Relaxed point defects in Ta3ZnN (Cmcm)

Each is one defect in a periodic cell, named by the atoms that it adds and removes. Nearby atoms may have rearranged, and its site needn't be the most stable one. Unless it was free, the lattice is the bulk crystal's, which may come from another functional.

One N vacancy (N11Ta36Zn12), relaxed in r2SCAN:
59
Lattice="-9.4733 0 0 0 -10.7832 0 4.7367 5.3916 8.3126" pbc="T T T"
N -7.894 -5.392 0
N -4.737 -5.392 0
N -1.579 -5.392 0
N -6.292 0 0
N -3.181 0 0
Ta -6.324 -6.87 0.386
Ta -3.149 -6.87 0.386
Ta 0 -6.861 0.421
Ta -7.844 -1.478 0.426
Ta -4.737 -1.471 0.403
Ta -1.63 -1.478 0.426
Ta 0 0.395 1.903
Zn -7.912 -8.183 2.091
Zn -4.737 -8.156 2.08
Zn -1.562 -8.183 2.091
Ta -7.895 -4.886 2.078
Ta -4.737 -4.926 2.078
Ta -1.579 -4.886 2.078
Zn -6.294 -2.795 2.094
Zn -3.18 -2.795 2.094
Zn 0 -2.757 2.067
Ta -6.314 0.507 2.066
Ta -3.159 0.507 2.066
Ta -6.295 -6.842 3.781
Ta -3.178 -6.842 3.781
Ta 0 -6.841 3.764
Ta -4.737 -1.461 3.769
Ta -1.584 -1.465 3.765
Ta 1.584 -1.465 3.765
N -6.323 0 4.143
N -3.15 0 4.143
N 0 -0.011 4.069
N -4.737 -5.38 4.243
N -1.587 -5.392 4.169
N 1.587 -5.392 4.169
Ta -6.321 -3.927 4.548
Ta -3.153 -3.927 4.548
Ta 0 -3.93 4.543
Ta -4.737 1.449 4.548
Ta -1.558 1.45 4.532
Ta 1.558 1.45 4.532
Ta -1.578 -5.898 6.247
Ta 1.578 -5.898 6.247
Zn -4.737 -2.635 6.246
Zn -1.557 -2.597 6.219
Zn 1.557 -2.597 6.219
Ta -3.158 -0.505 6.234
Ta 0 -0.466 6.235
Ta 3.158 -0.505 6.234
Zn -3.175 2.792 6.222
Zn 0 2.765 6.232
Zn 3.175 2.792 6.222
Ta -4.737 -5.787 6.41
Ta -3.107 -3.914 7.887
Ta 0 -3.921 7.91
Ta 3.107 -3.914 7.887
Ta -4.737 1.469 7.892
Ta -1.588 1.479 7.927
Ta 1.588 1.479 7.927
